Relaxed structures from a DFT study of these cases:
- the reaction OH* + BuSH → SBu* + H2O (BuSH = butanethiol) on methylated amorphous SiO2 (a model of SiOCH), with 2.8 Si-CH3 and 1.4 OH per nm²
- the reaction BuSH → SBu* + H* (by S-H scission, opening one of the surface's Si-O bonds; BuSH = butanethiol) on methylated amorphous SiO2 (a model of SiOCH), with 2.8 Si-CH3 and 1.4 OH per nm²
- butanethiol adsorbed on methylated amorphous SiO2 (a model of SiOCH), with 2.8 Si-CH3 and 1.4 OH per nm²

They can include metastable forms and reference structures, such as a clean host or a free molecule. Learned potentials proposed many of the starting structures, and made any amorphous part.

A slab (C8H30O56SSi29), relaxed in r2SCAN+rVV10 with the first 34 atoms held:
124
Lattice="12.0481 0 0 -0.1842 12.0409 0 0 0 32.5" pbc="T T F"
H 6.495 8.504 6
H 1.397 2.37 6.221
H 5.891 4.253 6.189
H 11.44 11.547 6.236
O 0.269 11.59 6.618
O 0.771 2.226 6.933
O 8.161 3.645 7.092
H 10.634 4.226 7.212
Si 6.606 3.958 7.436
Si 6.571 8.685 7.449
Si 0.771 0.764 7.654
O 7.192 10.182 7.744
H 2.94 4.14 7.884
Si 9.444 3.98 8.027
O 5.941 2.668 8.148
O 7.549 7.546 8.092
O 5.076 8.57 8.086
O 2.237 0.405 8.21
O 6.488 5.182 8.481
O 9.145 0.083 8.704
O 11.695 0.874 8.784
O 9.067 5.368 8.81
O 3.884 10.753 8.875
O 9.703 2.679 8.951
Si 7.654 6.183 8.968
Si 7.948 10.878 9
Si 3.326 0.06 9.346
Si 10.2 1.178 9.301
Si 4.285 9.267 9.312
O 8.806 9.659 9.647
O 2.968 8.441 9.835
O 6.863 11.426 10.101
O 5.329 9.28 10.562
O 2.308 11.819 10.685
Si 3.01 4.294 9.33
O 3.004 5.889 9.469
O 4.473 1.163 9.663
Si 5.365 2.516 9.669
O 4.378 3.744 9.99
O 1.795 3.587 10.142
O 7.31 6.462 10.518
Si 2.848 7.023 10.577
O 6.535 2.637 10.806
O 10.321 1.082 10.903
Si 9.2 9.485 11.215
O 1.404 6.8 11.285
O 11.724 3.248 11.546
O 10.677 10.032 11.491
O 4.135 7.028 11.579
Si 1.294 3.308 11.659
O 9.021 7.971 11.72
Si 7.089 11.471 11.715
Si 10.463 2.321 11.937
O 9.041 3.153 11.876
Si 4.974 8.394 11.914
Si 7.574 2.418 12.035
Si 7.68 7.09 11.953
Si 2.003 0.293 12.131
O 7.926 0.853 12.052
O 8.172 10.355 12.098
O 1.97 1.928 12.216
O 0.313 11.833 12.335
O 6.411 7.961 12.517
O 1.683 4.575 12.625
Si 1.156 6.121 12.744
O 5.861 11.276 12.749
Si 11.436 10.606 12.795
O 3.984 9.243 12.866
O 8.01 5.967 13.04
O 0.287 9.355 13.284
O 2.735 11.61 13.256
O 10.756 1.803 13.424
O 11.7 6.127 13.353
O 7.057 2.764 13.533
H 9.22 3.887 13.736
O 1.937 7.163 13.734
Si 3.359 10.275 13.946
O 10.421 11.23 13.912
Si 1.139 8.468 14.34
Si 5.958 11.263 14.415
Si 10.309 0.692 14.521
O 9.173 4.272 14.621
Si 8.512 5.768 14.579
H 4.265 2.766 14.663
H 2.731 3.625 14.72
H 8.262 10.37 14.704
O 8.745 0.991 14.79
H 7.021 9.125 14.75
O 6.196 0.746 14.936
Si 7.37 1.868 14.901
Si 11.314 6.47 14.939
O 2.277 9.484 14.877
O 9.724 6.797 14.967
O 4.521 10.723 14.951
C 7.261 10.143 15.06
C 3.639 3.41 15.285
H 4.165 4.356 15.431
H 6.234 5.495 15.43
O 0.073 7.846 15.383
H 11.466 4.148 15.75
C 7.118 6.054 15.738
H 6.863 7.116 15.738
H 3.125 0.751 15.813
H 1.61 1.652 15.842
O 11.122 0.926 15.882
H 0.915 5.059 16.034
C 11.871 5.114 16.049
H 7.257 10.179 16.153
H 11.729 0.259 16.261
C 2.523 1.445 16.409
C 7.268 2.775 16.49
H 6.4 3.432 16.523
C 3.306 2.739 16.61
H 8.164 3.354 16.697
H 7.371 5.776 16.761
H 1.801 10.651 16.765
H 11.569 5.312 17.08
H 4.225 2.522 17.165
H 2.719 3.421 17.236
H 7.147 2.025 17.274
S 0.976 11.318 17.59
C 2.163 0.795 17.734
H 3.058 0.559 18.313
H 1.547 1.465 18.339

A slab (C8H30O56SSi29), relaxed in r2SCAN+rVV10 with the first 34 atoms held:
124
Lattice="12.0481 0 0 -0.1842 12.0409 0 0 0 32.5" pbc="T T F"
H 6.495 8.504 6
H 1.397 2.37 6.221
H 5.891 4.253 6.189
H 11.44 11.547 6.236
O 0.269 11.59 6.618
O 0.771 2.226 6.933
O 8.161 3.645 7.092
H 10.634 4.226 7.212
Si 6.606 3.958 7.436
Si 6.571 8.685 7.449
Si 0.771 0.764 7.654
O 7.192 10.182 7.744
H 2.94 4.14 7.884
Si 9.444 3.98 8.027
O 5.941 2.668 8.148
O 7.549 7.546 8.092
O 5.076 8.57 8.086
O 2.237 0.405 8.21
O 6.488 5.182 8.481
O 9.145 0.083 8.704
O 11.695 0.874 8.784
O 9.067 5.368 8.81
O 3.884 10.753 8.875
O 9.703 2.679 8.951
Si 7.654 6.183 8.968
Si 7.948 10.878 9
Si 3.326 0.06 9.346
Si 10.2 1.178 9.301
Si 4.285 9.267 9.312
O 8.806 9.659 9.647
O 2.968 8.441 9.835
O 6.863 11.426 10.101
O 5.329 9.28 10.562
O 2.308 11.819 10.685
Si 3.01 4.295 9.33
O 3.006 5.89 9.469
O 4.474 1.164 9.663
Si 5.366 2.517 9.67
O 4.378 3.744 9.99
O 1.796 3.59 10.145
O 7.309 6.463 10.517
Si 2.848 7.023 10.578
O 6.536 2.64 10.807
O 10.323 1.083 10.903
Si 9.199 9.486 11.216
O 1.406 6.797 11.289
O 11.726 3.25 11.549
O 10.674 10.034 11.494
O 4.135 7.031 11.58
Si 1.296 3.309 11.663
O 9.02 7.971 11.72
Si 7.089 11.473 11.715
Si 10.467 2.32 11.939
O 9.044 3.154 11.878
Si 4.973 8.396 11.915
O 7.926 0.855 12.048
Si 7.576 2.42 12.035
Si 7.678 7.091 11.953
Si 2.001 0.293 12.129
O 8.171 10.356 12.099
O 1.97 1.926 12.214
O 0.313 11.832 12.333
O 6.411 7.963 12.517
O 1.689 4.573 12.631
Si 1.161 6.118 12.748
Si 11.439 10.604 12.796
O 5.86 11.28 12.75
O 3.987 9.244 12.872
O 8.006 5.967 13.039
O 0.294 9.351 13.275
O 2.736 11.609 13.253
O 10.763 1.799 13.423
O 11.706 6.125 13.36
O 7.061 2.765 13.534
H 9.225 3.895 13.728
O 1.943 7.162 13.737
Si 3.361 10.278 13.949
O 10.434 11.226 13.922
H 3.882 2.54 14.308
Si 1.142 8.467 14.336
Si 5.958 11.265 14.416
Si 10.316 0.692 14.522
O 9.183 4.279 14.614
Si 8.514 5.77 14.577
H 7.019 9.123 14.737
H 8.259 10.37 14.715
O 8.747 0.98 14.775
O 6.204 0.748 14.939
Si 7.38 1.866 14.899
H 2.723 3.706 14.938
Si 11.311 6.476 14.942
O 2.274 9.489 14.878
O 9.723 6.807 14.96
O 4.518 10.734 14.954
C 7.255 10.138 15.06
C 3.662 3.194 15.156
H 4.448 3.951 15.2
H 6.241 5.487 15.448
O 0.073 7.853 15.381
H 2.589 0.72 15.523
C 7.126 6.051 15.745
H 6.866 7.112 15.743
H 11.46 4.159 15.765
O 11.114 0.947 15.886
H 0.897 5.08 16.085
C 11.853 5.128 16.07
H 1.477 1.873 16.243
H 7.242 10.162 16.153
H 11.697 0.292 16.318
C 2.437 1.369 16.392
C 3.565 2.394 16.447
C 7.31 2.766 16.495
H 4.509 1.872 16.629
H 6.447 3.426 16.56
H 8.215 3.336 16.685
H 1.476 10.487 16.714
H 7.39 5.778 16.766
H 11.523 5.33 17.092
H 7.206 2.009 17.276
H 3.405 3.067 17.297
S 0.904 11.271 17.645
C 2.383 0.52 17.65
H 3.339 0.027 17.833
H 2.156 1.132 18.526

A slab (C8H30O56SSi29), relaxed in r2SCAN+rVV10 with the first 34 atoms held:
124
Lattice="12.0481 0 0 -0.1842 12.0409 0 0 0 32.5" pbc="T T F"
H 6.495 8.504 6
H 1.397 2.37 6.221
H 5.891 4.253 6.189
H 11.44 11.547 6.236
O 0.269 11.59 6.618
O 0.771 2.226 6.933
O 8.161 3.645 7.092
H 10.634 4.226 7.212
Si 6.606 3.958 7.436
Si 6.571 8.685 7.449
Si 0.771 0.764 7.654
O 7.192 10.182 7.744
H 2.94 4.14 7.884
Si 9.444 3.98 8.027
O 5.941 2.668 8.148
O 7.549 7.546 8.092
O 5.076 8.57 8.086
O 2.237 0.405 8.21
O 6.488 5.182 8.481
O 9.145 0.083 8.704
O 11.695 0.874 8.784
O 9.067 5.368 8.81
O 3.884 10.753 8.875
O 9.703 2.679 8.951
Si 7.654 6.183 8.968
Si 7.948 10.878 9
Si 3.326 0.06 9.346
Si 10.2 1.178 9.301
Si 4.285 9.267 9.312
O 8.806 9.659 9.647
O 2.968 8.441 9.835
O 6.863 11.426 10.101
O 5.329 9.28 10.562
O 2.308 11.819 10.685
Si 3.016 4.298 9.329
O 3.011 5.892 9.471
O 4.473 1.164 9.662
Si 5.368 2.513 9.672
O 4.383 3.744 9.993
O 1.797 3.596 10.137
O 7.307 6.453 10.522
Si 2.845 7.025 10.579
O 6.531 2.621 10.82
O 10.323 1.08 10.902
Si 9.196 9.473 11.215
O 1.402 6.797 11.286
O 11.713 3.257 11.518
O 10.672 10.022 11.492
Si 1.28 3.315 11.647
O 4.129 7.037 11.584
O 9.011 7.958 11.722
Si 7.094 11.465 11.714
Si 10.462 2.327 11.925
O 9.04 3.156 11.862
Si 4.964 8.404 11.916
Si 7.586 2.404 12.038
Si 7.662 7.087 11.96
Si 2 0.297 12.128
O 7.947 0.84 12.057
O 8.166 10.34 12.098
O 1.954 1.932 12.202
O 0.315 11.827 12.327
O 6.401 7.971 12.517
O 1.656 4.573 12.627
O 5.863 11.281 12.746
Si 1.153 6.128 12.75
Si 11.433 10.603 12.792
O 3.98 9.257 12.868
O 7.953 5.977 13.075
H 3.994 4.377 13.2
O 0.279 9.353 13.288
O 2.741 11.629 13.255
O 10.767 1.817 13.412
O 11.703 6.129 13.369
O 7.103 2.737 13.548
O 1.938 7.175 13.734
H 9.221 3.931 13.774
Si 3.354 10.291 13.95
O 10.423 11.248 13.898
H 4.569 5.819 14.024
C 4.465 4.736 14.115
H 5.461 4.297 14.151
Si 1.143 8.482 14.349
Si 5.972 11.248 14.41
Si 10.349 0.709 14.524
H 2.599 2.625 14.599
Si 8.502 5.818 14.605
O 9.16 4.321 14.656
H 7.055 9.106 14.693
H 8.273 10.375 14.709
O 6.247 0.722 14.95
O 8.8 1.007 14.86
Si 7.407 1.857 14.927
Si 11.295 6.502 14.941
O 9.716 6.871 14.911
O 2.272 9.507 14.879
O 4.524 10.74 14.947
C 7.271 10.118 15.04
H 4.207 2.274 15.199
C 3.645 4.358 15.341
C 3.307 2.869 15.395
H 2.716 4.937 15.354
O 0.081 7.855 15.393
H 11.549 4.163 15.681
H 6.317 5.538 15.736
H 6.929 7.189 15.839
H 0.079 0.713 15.94
O 11.178 0.915 15.883
C 7.214 6.135 15.874
C 11.754 5.148 16.101
H 7.249 10.123 16.133
H 3.273 0.19 16.217
H 4.185 4.646 16.252
H 0.765 5.222 16.355
C 7.23 2.785 16.497
H 6.318 3.384 16.502
C 2.73 2.465 16.741
H 8.079 3.426 16.712
S 2.207 0.719 16.843
H 7.614 5.941 16.871
H 1.825 3.034 16.968
H 11.19 5.239 17.033
H 7.139 2.043 17.294
H 3.447 2.653 17.542

A slab (C8H30O56SSi29), relaxed in r2SCAN+rVV10 with the first 34 atoms held:
124
Lattice="12.0481 0 0 -0.1842 12.0409 0 0 0 32.5" pbc="T T F"
H 6.495 8.504 6
H 1.397 2.37 6.221
H 5.891 4.253 6.189
H 11.44 11.547 6.236
O 0.269 11.59 6.618
O 0.771 2.226 6.933
O 8.161 3.645 7.092
H 10.634 4.226 7.212
Si 6.606 3.958 7.436
Si 6.571 8.685 7.449
Si 0.771 0.764 7.654
O 7.192 10.182 7.744
H 2.94 4.14 7.884
Si 9.444 3.98 8.027
O 5.941 2.668 8.148
O 7.549 7.546 8.092
O 5.076 8.57 8.086
O 2.237 0.405 8.21
O 6.488 5.182 8.481
O 9.145 0.083 8.704
O 11.695 0.874 8.784
O 9.067 5.368 8.81
O 3.884 10.753 8.875
O 9.703 2.679 8.951
Si 7.654 6.183 8.968
Si 7.948 10.878 9
Si 3.326 0.06 9.346
Si 10.2 1.178 9.301
Si 4.285 9.267 9.312
O 8.806 9.659 9.647
O 2.968 8.441 9.835
O 6.863 11.426 10.101
O 5.329 9.28 10.562
O 2.308 11.819 10.685
Si 3.014 4.296 9.33
O 3.005 5.89 9.472
O 4.472 1.164 9.664
Si 5.368 2.515 9.67
O 4.382 3.744 9.991
O 1.801 3.587 10.145
O 7.307 6.464 10.516
Si 2.847 7.024 10.581
O 6.539 2.631 10.805
O 10.328 1.085 10.903
Si 9.201 9.481 11.213
O 1.403 6.793 11.288
O 11.727 3.255 11.548
O 10.681 10.025 11.478
O 4.132 7.033 11.583
Si 1.297 3.31 11.66
O 9.017 7.968 11.72
Si 7.095 11.471 11.714
Si 10.467 2.325 11.935
O 9.045 3.153 11.878
Si 4.969 8.4 11.918
Si 7.578 2.415 12.036
Si 7.673 7.09 11.955
Si 2.007 0.293 12.131
O 7.939 0.851 12.05
O 8.179 10.355 12.098
O 1.97 1.93 12.224
O 0.318 11.829 12.334
O 6.408 7.968 12.516
O 1.692 4.575 12.632
O 5.867 11.278 12.746
Si 1.157 6.124 12.752
Si 11.44 10.597 12.781
O 3.977 9.254 12.864
O 7.998 5.965 13.039
O 0.287 9.35 13.28
O 2.737 11.623 13.266
O 10.77 1.798 13.419
O 11.705 6.116 13.365
O 7.061 2.757 13.532
H 9.207 3.907 13.738
O 1.94 7.169 13.737
O 10.421 11.228 13.892
Si 3.357 10.279 13.955
Si 1.141 8.472 14.347
H 2.967 4.108 14.437
Si 5.967 11.256 14.412
Si 10.301 0.685 14.501
O 9.155 4.282 14.627
Si 8.497 5.781 14.584
H 7.048 9.119 14.705
H 8.274 10.379 14.732
O 8.755 1.004 14.803
O 6.217 0.735 14.942
Si 7.371 1.876 14.907
Si 11.303 6.476 14.946
O 9.716 6.815 14.944
O 2.266 9.502 14.881
O 4.529 10.724 14.947
H 3.622 1.736 15.009
C 7.266 10.13 15.053
O 0.067 7.852 15.381
S 3.739 4.081 15.535
H 6.23 5.508 15.47
C 7.115 6.081 15.749
H 6.853 7.14 15.729
H 11.4 4.171 15.795
O 11.089 0.871 15.898
C 3.523 2.314 15.93
H 11.94 0.444 16.026
H 1.827 11.985 16.028
H 1.379 2.337 16.055
H 0.863 5.053 16.103
C 11.821 5.133 16.086
H 7.231 10.133 16.145
H 4.387 2.065 16.545
C 7.271 2.785 16.496
H 6.439 3.487 16.502
C 2.227 1.998 16.659
H 8.19 3.32 16.722
H 7.387 5.83 16.776
C 2.081 0.506 16.969
H 11.495 5.356 17.105
H 7.097 2.042 17.278
H 3.98 11.997 17.271
H 1.141 0.353 17.511
H 2.189 2.574 17.589
C 3.031 11.965 17.806
H 2.835 10.922 18.053
H 3.327 0.479 18.741

A slab (C8H30O56SSi29), relaxed in r2SCAN+rVV10 with the first 34 atoms held:
124
Lattice="12.0481 0 0 -0.1842 12.0409 0 0 0 32.5" pbc="T T F"
H 6.495 8.504 6
H 1.397 2.37 6.221
H 5.891 4.253 6.189
H 11.44 11.547 6.236
O 0.269 11.59 6.618
O 0.771 2.226 6.933
O 8.161 3.645 7.092
H 10.634 4.226 7.212
Si 6.606 3.958 7.436
Si 6.571 8.685 7.449
Si 0.771 0.764 7.654
O 7.192 10.182 7.744
H 2.94 4.14 7.884
Si 9.444 3.98 8.027
O 5.941 2.668 8.148
O 7.549 7.546 8.092
O 5.076 8.57 8.086
O 2.237 0.405 8.21
O 6.488 5.182 8.481
O 9.145 0.083 8.704
O 11.695 0.874 8.784
O 9.067 5.368 8.81
O 3.884 10.753 8.875
O 9.703 2.679 8.951
Si 7.654 6.183 8.968
Si 7.948 10.878 9
Si 3.326 0.06 9.346
Si 10.2 1.178 9.301
Si 4.285 9.267 9.312
O 8.806 9.659 9.647
O 2.968 8.441 9.835
O 6.863 11.426 10.101
O 5.329 9.28 10.562
O 2.308 11.819 10.685
Si 3.014 4.299 9.331
O 3.008 5.893 9.47
O 4.472 1.164 9.664
Si 5.366 2.516 9.669
O 4.382 3.746 9.99
O 1.8 3.594 10.148
O 7.308 6.467 10.516
Si 2.849 7.023 10.584
O 6.541 2.631 10.801
O 10.33 1.09 10.904
Si 9.204 9.484 11.213
O 1.414 6.78 11.304
O 10.681 10.035 11.483
O 11.732 3.261 11.554
O 4.14 7.032 11.581
Si 1.304 3.317 11.666
O 9.021 7.972 11.72
Si 7.096 11.472 11.713
Si 10.47 2.333 11.934
O 9.044 3.157 11.876
Si 4.97 8.401 11.918
Si 7.579 2.418 12.032
Si 7.674 7.095 11.953
Si 2.012 0.293 12.132
O 7.936 0.853 12.056
O 8.183 10.36 12.097
O 1.971 1.927 12.216
O 0.324 11.83 12.348
O 6.412 7.974 12.517
O 1.711 4.565 12.647
O 5.868 11.271 12.743
Si 1.183 6.114 12.776
Si 11.437 10.602 12.79
O 3.975 9.252 12.865
O 7.997 5.97 13.038
O 0.272 9.351 13.294
O 2.753 11.628 13.261
O 10.764 1.809 13.421
O 11.731 6.099 13.395
O 7.055 2.763 13.526
O 1.951 7.188 13.741
H 9.218 3.913 13.75
O 10.417 11.239 13.901
Si 3.361 10.282 13.956
Si 1.142 8.479 14.353
Si 5.973 11.25 14.407
Si 10.301 0.698 14.505
H 2.767 2.487 14.567
O 9.144 4.289 14.638
Si 8.501 5.794 14.58
H 7.062 9.122 14.721
H 8.286 10.383 14.709
O 8.758 1.026 14.82
O 6.216 0.734 14.929
Si 7.363 1.882 14.899
O 9.72 6.83 14.931
O 2.26 9.52 14.883
O 4.542 10.709 14.947
Si 11.306 6.48 14.962
C 7.284 10.139 15.05
H 4.263 2.175 15.432
O 0.077 7.854 15.395
C 3.297 2.677 15.504
S 3.55 4.482 15.507
H 6.228 5.548 15.453
H 1.844 0.358 15.714
C 7.123 6.098 15.749
H 6.881 7.163 15.751
O 11.11 0.887 15.893
H 11.349 4.191 15.853
H 11.87 0.332 16.073
C 11.781 5.151 16.135
H 7.266 10.159 16.142
H 0.823 5.059 16.158
H 6.334 3.463 16.447
C 7.201 2.802 16.475
H 3.355 0.179 16.554
C 2.365 0.635 16.641
C 2.506 2.154 16.691
H 1.517 2.624 16.72
H 8.086 3.386 16.713
H 4.031 4.568 16.761
H 7.388 5.819 16.77
H 11.446 5.401 17.144
H 7.04 2.065 17.266
H 3.015 2.436 17.62
H 1.323 11.028 17.773
C 1.646 0.067 17.859
H 0.668 0.532 18.008
H 2.225 0.253 18.766

A slab (C8H30O56SSi29), relaxed in r2SCAN+rVV10 with the first 34 atoms held:
124
Lattice="12.0481 0 0 -0.1842 12.0409 0 0 0 32.5" pbc="T T F"
H 6.495 8.504 6
H 1.397 2.37 6.221
H 5.891 4.253 6.189
H 11.44 11.547 6.236
O 0.269 11.59 6.618
O 0.771 2.226 6.933
O 8.161 3.645 7.092
H 10.634 4.226 7.212
Si 6.606 3.958 7.436
Si 6.571 8.685 7.449
Si 0.771 0.764 7.654
O 7.192 10.182 7.744
H 2.94 4.14 7.884
Si 9.444 3.98 8.027
O 5.941 2.668 8.148
O 7.549 7.546 8.092
O 5.076 8.57 8.086
O 2.237 0.405 8.21
O 6.488 5.182 8.481
O 9.145 0.083 8.704
O 11.695 0.874 8.784
O 9.067 5.368 8.81
O 3.884 10.753 8.875
O 9.703 2.679 8.951
Si 7.654 6.183 8.968
Si 7.948 10.878 9
Si 3.326 0.06 9.346
Si 10.2 1.178 9.301
Si 4.285 9.267 9.312
O 8.806 9.659 9.647
O 2.968 8.441 9.835
O 6.863 11.426 10.101
O 5.329 9.28 10.562
O 2.308 11.819 10.685
Si 3.011 4.295 9.329
O 3.005 5.89 9.468
O 4.473 1.163 9.663
Si 5.365 2.516 9.669
O 4.378 3.744 9.99
O 1.796 3.589 10.142
O 7.309 6.462 10.517
Si 2.848 7.023 10.577
O 6.535 2.635 10.807
O 10.32 1.082 10.904
Si 9.2 9.485 11.215
O 1.403 6.799 11.283
O 11.722 3.249 11.541
O 10.676 10.033 11.489
O 4.135 7.028 11.579
Si 1.292 3.309 11.658
O 9.02 7.971 11.719
Si 7.089 11.47 11.715
Si 10.463 2.321 11.936
O 9.04 3.152 11.877
Si 4.973 8.394 11.914
Si 7.574 2.416 12.036
Si 7.68 7.089 11.953
Si 2.003 0.294 12.131
O 7.926 0.851 12.055
O 8.171 10.353 12.098
O 1.968 1.929 12.215
O 0.313 11.833 12.334
O 6.411 7.959 12.516
O 1.679 4.575 12.625
Si 1.153 6.122 12.742
O 5.86 11.275 12.748
Si 11.435 10.606 12.793
O 3.985 9.244 12.865
O 8.012 5.965 13.037
O 11.696 6.131 13.35
O 0.286 9.356 13.285
O 2.734 11.612 13.257
O 10.76 1.805 13.422
O 7.057 2.763 13.535
H 9.217 3.884 13.736
O 1.935 7.164 13.733
Si 3.359 10.276 13.945
O 10.419 11.232 13.908
Si 1.138 8.469 14.34
Si 5.958 11.261 14.414
Si 10.315 0.695 14.519
O 9.174 4.271 14.62
Si 8.511 5.765 14.578
H 2.752 3.616 14.686
H 7.037 9.125 14.724
H 8.265 10.384 14.72
O 8.753 1.001 14.796
H 4.333 2.85 14.769
O 6.203 0.743 14.937
Si 7.374 1.869 14.904
Si 11.312 6.471 14.937
O 2.278 9.484 14.875
O 9.722 6.795 14.967
O 4.521 10.723 14.95
C 7.261 10.14 15.056
C 3.626 3.472 15.324
H 6.244 5.454 15.432
O 0.07 7.847 15.382
H 4.083 4.452 15.48
H 11.47 4.146 15.739
C 7.109 6.047 15.729
H 6.822 7.1 15.694
H 1.667 1.611 15.783
H 3.226 0.797 15.897
O 11.135 0.921 15.879
H 0.917 5.061 16.021
C 11.873 5.112 16.041
H 7.239 10.157 16.149
H 11.751 0.25 16.236
C 2.544 1.473 16.424
C 7.261 2.774 16.495
H 6.377 3.409 16.537
C 3.233 2.816 16.64
H 8.144 3.372 16.701
H 7.364 5.806 16.761
H 1.89 10.686 16.783
H 11.574 5.305 17.074
H 2.561 3.478 17.199
H 7.162 2.017 17.278
H 4.118 2.673 17.27
S 1.007 11.323 17.571
C 2.119 0.844 17.739
H 1.435 1.504 18.279
H 2.979 0.663 18.386

A slab (C4H20O56Si29), relaxed in r2SCAN+rVV10 with the first 34 atoms held:
109
Lattice="12.0481 0 0 -0.1842 12.0409 0 0 0 32.5" pbc="T T F"
H 6.495 8.504 6
H 1.397 2.37 6.221
H 5.891 4.253 6.189
H 11.44 11.547 6.236
O 0.269 11.59 6.618
O 0.771 2.226 6.933
O 8.161 3.645 7.092
H 10.634 4.226 7.212
Si 6.606 3.958 7.436
Si 6.571 8.685 7.449
Si 0.771 0.764 7.654
O 7.192 10.182 7.744
H 2.94 4.14 7.884
Si 9.444 3.98 8.027
O 5.941 2.668 8.148
O 7.549 7.546 8.092
O 5.076 8.57 8.086
O 2.237 0.405 8.21
O 6.488 5.182 8.481
O 9.145 0.083 8.704
O 11.695 0.874 8.784
O 9.067 5.368 8.81
O 3.884 10.753 8.875
O 9.703 2.679 8.951
Si 7.654 6.183 8.968
Si 7.948 10.878 9
Si 3.326 0.06 9.346
Si 10.2 1.178 9.301
Si 4.285 9.267 9.312
O 8.806 9.659 9.647
O 2.968 8.441 9.835
O 6.863 11.426 10.101
O 5.329 9.28 10.562
O 2.308 11.819 10.685
Si 3.014 4.298 9.331
O 3.008 5.892 9.47
O 4.473 1.164 9.663
Si 5.367 2.515 9.67
O 4.383 3.745 9.99
O 1.801 3.596 10.151
O 7.307 6.466 10.516
Si 2.849 7.024 10.581
O 6.539 2.629 10.807
O 10.325 1.086 10.904
Si 9.202 9.482 11.212
O 1.408 6.793 11.294
O 10.681 10.032 11.474
O 11.729 3.256 11.55
O 4.137 7.032 11.582
Si 1.3 3.315 11.668
O 9.02 7.97 11.72
Si 7.091 11.466 11.715
Si 10.47 2.326 11.934
O 9.043 3.15 11.879
Si 4.969 8.401 11.918
Si 7.577 2.413 12.038
Si 7.675 7.093 11.952
Si 2.01 0.295 12.132
O 7.929 0.847 12.064
O 8.18 10.355 12.097
O 1.97 1.928 12.216
O 0.32 11.831 12.338
O 6.409 7.967 12.517
O 1.691 4.575 12.643
O 5.862 11.26 12.742
Si 1.161 6.121 12.757
Si 11.437 10.601 12.78
O 3.972 9.248 12.866
O 8.002 5.964 13.033
O 0.276 9.349 13.279
O 2.739 11.621 13.264
O 10.768 1.801 13.42
O 11.702 6.124 13.363
O 7.065 2.763 13.536
H 9.206 3.89 13.74
O 1.936 7.172 13.743
O 10.417 11.233 13.891
Si 3.355 10.28 13.956
Si 1.135 8.477 14.346
Si 5.964 11.247 14.409
Si 10.307 0.691 14.506
O 9.167 4.279 14.624
Si 8.501 5.773 14.575
H 7.069 9.119 14.704
H 8.279 10.393 14.729
O 8.768 1.021 14.83
O 6.218 0.73 14.922
Si 7.368 1.871 14.908
Si 11.301 6.48 14.942
O 2.255 9.509 14.879
O 4.532 10.708 14.949
O 9.71 6.809 14.953
C 7.274 10.133 15.051
H 6.23 5.464 15.433
O 0.059 7.857 15.381
C 7.098 6.056 15.725
H 6.812 7.11 15.689
H 11.427 4.169 15.784
O 11.122 0.867 15.892
H 11.97 0.432 15.988
H 0.873 5.075 16.093
C 11.83 5.137 16.079
H 7.24 10.137 16.143
C 7.22 2.774 16.495
H 6.293 3.346 16.543
H 8.061 3.431 16.693
H 7.352 5.819 16.759
H 11.503 5.351 17.098
H 7.178 2.015 17.281

A slab (C4H20O56Si29), relaxed in r2SCAN+rVV10 with the first 34 atoms held:
109
Lattice="12.0481 0 0 -0.1842 12.0409 0 0 0 32.5" pbc="T T F"
H 6.495 8.504 6
H 1.397 2.37 6.221
H 5.891 4.253 6.189
H 11.44 11.547 6.236
O 0.269 11.59 6.618
O 0.771 2.226 6.933
O 8.161 3.645 7.092
H 10.634 4.226 7.212
Si 6.606 3.958 7.436
Si 6.571 8.685 7.449
Si 0.771 0.764 7.654
O 7.192 10.182 7.744
H 2.94 4.14 7.884
Si 9.444 3.98 8.027
O 5.941 2.668 8.148
O 7.549 7.546 8.092
O 5.076 8.57 8.086
O 2.237 0.405 8.21
O 6.488 5.182 8.481
O 9.145 0.083 8.704
O 11.695 0.874 8.784
O 9.067 5.368 8.81
O 3.884 10.753 8.875
O 9.703 2.679 8.951
Si 7.654 6.183 8.968
Si 7.948 10.878 9
Si 3.326 0.06 9.346
Si 10.2 1.178 9.301
Si 4.285 9.267 9.312
O 8.806 9.659 9.647
O 2.968 8.441 9.835
O 6.863 11.426 10.101
O 5.329 9.28 10.562
O 2.308 11.819 10.685
Si 3.014 4.297 9.331
O 3.01 5.892 9.469
O 4.473 1.164 9.663
Si 5.367 2.515 9.67
O 4.382 3.745 9.99
O 1.801 3.597 10.151
O 7.306 6.465 10.516
Si 2.85 7.024 10.581
O 6.537 2.629 10.808
O 10.324 1.085 10.903
Si 9.201 9.482 11.212
O 1.409 6.793 11.292
O 11.728 3.255 11.548
O 10.681 10.028 11.476
O 4.136 7.032 11.582
Si 1.299 3.315 11.668
O 9.017 7.969 11.721
Si 7.092 11.467 11.715
Si 10.468 2.327 11.933
O 9.043 3.152 11.875
Si 4.968 8.402 11.918
Si 7.577 2.414 12.038
Si 7.672 7.092 11.953
Si 2.007 0.295 12.131
O 7.93 0.848 12.063
O 8.18 10.356 12.097
O 1.968 1.928 12.216
O 0.317 11.831 12.333
O 6.408 7.968 12.518
O 1.688 4.574 12.643
O 5.862 11.263 12.743
Si 1.16 6.121 12.755
Si 11.439 10.6 12.779
O 3.971 9.249 12.866
O 7.998 5.964 13.036
O 0.282 9.35 13.278
O 2.734 11.619 13.265
O 10.763 1.802 13.419
O 11.701 6.128 13.358
O 7.068 2.763 13.537
H 9.209 3.893 13.743
O 1.936 7.169 13.745
O 10.421 11.23 13.894
Si 3.353 10.28 13.957
Si 1.137 8.475 14.345
Si 5.963 11.249 14.409
Si 10.309 0.688 14.504
O 9.164 4.281 14.627
Si 8.499 5.775 14.577
H 7.051 9.116 14.716
H 8.273 10.379 14.717
O 8.768 1.015 14.828
O 6.219 0.732 14.924
Si 7.372 1.869 14.908
Si 11.299 6.481 14.937
O 2.258 9.505 14.881
O 4.529 10.713 14.948
O 9.709 6.811 14.951
C 7.269 10.132 15.051
H 6.224 5.489 15.43
O 0.058 7.857 15.38
H 11.464 4.16 15.738
C 7.102 6.06 15.733
H 6.834 7.119 15.718
O 11.128 0.872 15.887
H 11.942 0.381 16.012
H 0.874 5.1 16.114
C 11.831 5.131 16.066
H 7.245 10.146 16.143
C 7.236 2.774 16.496
H 6.341 3.393 16.532
H 8.107 3.387 16.705
H 7.354 5.798 16.76
H 11.465 5.312 17.079
H 7.145 2.018 17.279
